Relaxed surfaces of Zr4Zn2O (C2/m)

Miller indices refer to the conventional cell with roughly a = 11.1 Å, b = 3.4 Å, c = 7.9 Å, beta = 125.4°. A slab's termination, or an adsorbate's site, needn't be the most stable one. Unless it was free, the lattice is the bulk crystal's, which may come from another functional.

A (31-1) slab (5 O, 10 Zn and 20 Zr atoms), relaxed in PBEsol:
35
Lattice="6.7307 0 0 2.0699 7.1849 0 0 0 25.8711" pbc="T T F"
Zn 6.405 5.854 7.564
Zr 6.649 0.119 7.84
O 0.857 2.078 7.897
Zr 5.465 3.048 8.077
Zr 1.768 4.029 8.287
Zr 2.825 1.061 8.363
Zn 4.086 5.5 8.378
Zn 5.093 0.662 9.959
Zr 0.655 2.154 10.268
Zr 6.237 5.114 10.272
O 1.659 4.176 10.458
Zr 3.73 3.114 10.592
Zr 2.644 6.181 10.645
Zn 2.907 0.409 11.083
Zn 5.923 2.856 12.482
Zr 1.533 4.255 12.666
Zr 5.104 0.06 12.809
O 2.48 6.254 12.936
Zr 4.516 5.263 13.062
Zr 1.356 1.069 13.205
Zn 3.697 2.468 13.389
Zn 6.714 4.915 14.788
Zr 2.316 6.328 15.226
Zr 5.89 2.21 15.279
O 1.23 1.148 15.413
Zr 3.383 0.21 15.599
Zr 2.234 3.17 15.603
Zn 4.527 4.662 15.912
Zr 6.795 4.263 17.508
Zn 7.604 7.009 17.493
Zr 1.121 1.295 17.584
Zr 4.156 2.276 17.794
O 2.033 3.246 17.974
Zr 2.971 5.205 18.031
Zn 5.285 6.655 18.307

A (20-1) slab (3 O, 6 Zn and 12 Zr atoms), relaxed in PBEsol with the first 9 atoms held:
21
Lattice="3.3357 0 0 1.6678 6.5207 0 0 0 30.6264" pbc="T T F"
Zr 1.668 3.013 12.147
O 1.668 0.857 12.99
Zr 3.336 5.221 13.833
Zr 3.336 1.414 14.363
Zn 1.668 3.399 15.301
Zn 1.668 5.692 16.169
Zr 1.668 1.156 17.106
Zr 3.336 3.87 17.637
O 3.336 1.714 18.48
O 1.668 6.182 7.787
Zr 1.668 4.289 8.574
Zr 1.668 0.459 8.726
Zn 3.336 2.439 9.874
Zn 3.336 4.835 10.691
Zr 3.336 0.258 11.63
Zr 1.668 6.074 19.296
Zr 1.668 2.274 19.907
Zn 3.336 4.265 20.632
Zn 1.668 0.029 21.66
Zr 3.336 2.053 22.627
Zr 1.668 4.545 22.817

A (100) slab (6 O, 12 Zn and 24 Zr atoms), relaxed in PBEsol:
42
Lattice="6.6713 0 0 0 7.8879 0 0 0 28.6149" pbc="T T F"
O 6.662 0.283 7.84
Zr 6.659 2.204 8.543
Zn 1.844 4.397 8.529
Zn 4.817 4.409 8.516
Zr 3.34 1.985 8.738
Zr 1.616 7.309 8.775
Zr 5.048 7.324 8.818
Zr 6.666 5.242 10.499
Zr 3.334 5.22 10.687
Zn 3.298 0.172 10.896
Zn 0.037 0.177 10.955
Zr 1.637 2.518 11.209
Zr 5.032 2.492 11.234
O 1.644 4.661 12.006
O 5.026 4.666 12.005
Zr 1.682 6.772 12.93
Zr 4.988 6.803 12.894
Zn 0.037 1.195 13.2
Zn 3.296 1.21 13.168
Zr 3.342 4.123 13.435
Zr 6.666 4.127 13.388
Zr 1.673 2.032 15.227
Zr 4.997 2.036 15.18
Zn 5.043 4.949 15.447
Zn 1.631 4.964 15.415
Zr 3.351 7.244 15.721
Zr 6.658 7.275 15.685
O 0.024 1.498 16.609
O 3.314 1.493 16.61
Zr 0.03 3.641 17.406
Zr 3.307 3.667 17.381
Zn 1.631 5.982 17.66
Zn 5.041 5.987 17.719
Zr 5.005 0.939 17.928
Zr 1.673 0.917 18.115
Zr 0.052 6.738 19.84
Zr 3.291 6.723 19.797
Zr 4.999 4.174 19.877
Zn 3.522 1.75 20.099
Zn 6.495 1.762 20.086
Zr 1.68 3.955 20.072
O 1.677 5.876 20.775

A (001) slab (2 O, 4 Zn and 8 Zr atoms), relaxed in PBEsol with the first 5 atoms held:
14
Lattice="3.3357 0 0 -1.6678 5.5562 0 0 0 26.0689" pbc="T T F"
Zr 0 4.05 12.021
Zn 1.668 1.67 12.126
Zr 0 0.438 13.943
O 0 4.551 14.281
Zr 1.668 3.108 14.62
Zr 1.668 1.46 7.587
O 1.668 5.551 7.753
Zr 0 4.125 8.192
Zn 1.668 2.915 9.998
Zr 0 0.519 10.063
Zn 0 1.897 16.449
Zr 0 5.061 16.559
Zr 1.668 3.177 18.33
Zn 0 0.617 18.611

A (20-3) slab (4 O, 8 Zn and 16 Zr atoms), relaxed in PBEsol:
28
Lattice="3.3357 0 0 -1.6678 13.7242 0 0 0 24.1194" pbc="T T F"
Zn 0 3.61 7.53
Zr 0 8.143 7.921
Zr 0 12.235 8.031
O 1.668 13.713 8.11
Zr 1.668 1.433 8.457
Zr 1.668 5.606 8.609
Zn 1.668 10.254 8.745
Zn 1.668 8.241 10.158
Zr 0 3.438 10.368
Zr 1.668 13.125 10.386
O 1.668 4.869 10.799
Zr 0 10.434 11.083
Zr 0 6.305 11.172
Zn 1.668 1.522 11.39
Zn 0 13.195 12.729
Zr 1.668 8.413 12.948
Zr 1.668 4.284 13.037
O 0 9.849 13.32
Zr 0 1.592 13.734
Zr 1.668 11.28 13.752
Zn 0 6.477 13.961
Zn 0 4.464 15.374
Zr 0 9.112 15.51
Zr 0 13.285 15.662
O 0 1.004 16.009
Zr 1.668 2.483 16.088
Zr 1.668 6.575 16.198
Zn 1.668 11.107 16.589
